Relaxed crystal structures

Au3NbTe4 (P2/m), relaxed in r2SCAN+rVV10:
{"group": "P2/m", "cell": {"a": 6.445, "b": 4.069, "c": 8.352, "beta": 106.87}, "sites": [["Nb", "1a", 0, 0, 0], ["Au", "1d", 0.5, 0, 0], ["Au", "1h", 0.5, -0.5, 0.5], ["Au", "1f", 0, 0.5, 0.5], ["Te", "2m", 0.3622, 0, 0.2771], ["Te", "2n", 0.8381, 0.5, 0.1731]]}

Au2NbIrTe4 (P2/m), no spin, relaxed in r2SCAN+rVV10:
{"group": "P2/m", "cell": {"a": 7.189, "b": 3.83, "c": 8.335, "beta": 105.14}, "sites": [["Nb", "1a", 0, 0, 0], ["Ir", "1e", 0.5, 0.5, 0], ["Au", "1g", 0.5, 0, 0.5], ["Au", "1f", 0, 0.5, 0.5], ["Te", "2m", 0.3887, 0, 0.1773], ["Te", "2n", 0.8654, 0.5, 0.184]]}

Au3NbTe4 (P2), relaxed in r2SCAN+rVV10:
{"group": "P2", "cell": {"a": 6.152, "b": 6.181, "c": 6.479, "beta": 85.75}, "sites": [["Nb", "1a", 0, 0, 0], ["Au", "1a", 0, 0.5045, 0], ["Au", "1c", 0.5, 0.0079, 0], ["Au", "1d", 0.5, 0.0648, 0.5], ["Te", "2e", 0.2065, 0.248, 0.2615], ["Te", "2e", 0.7409, 0.7599, 0.2572]]}
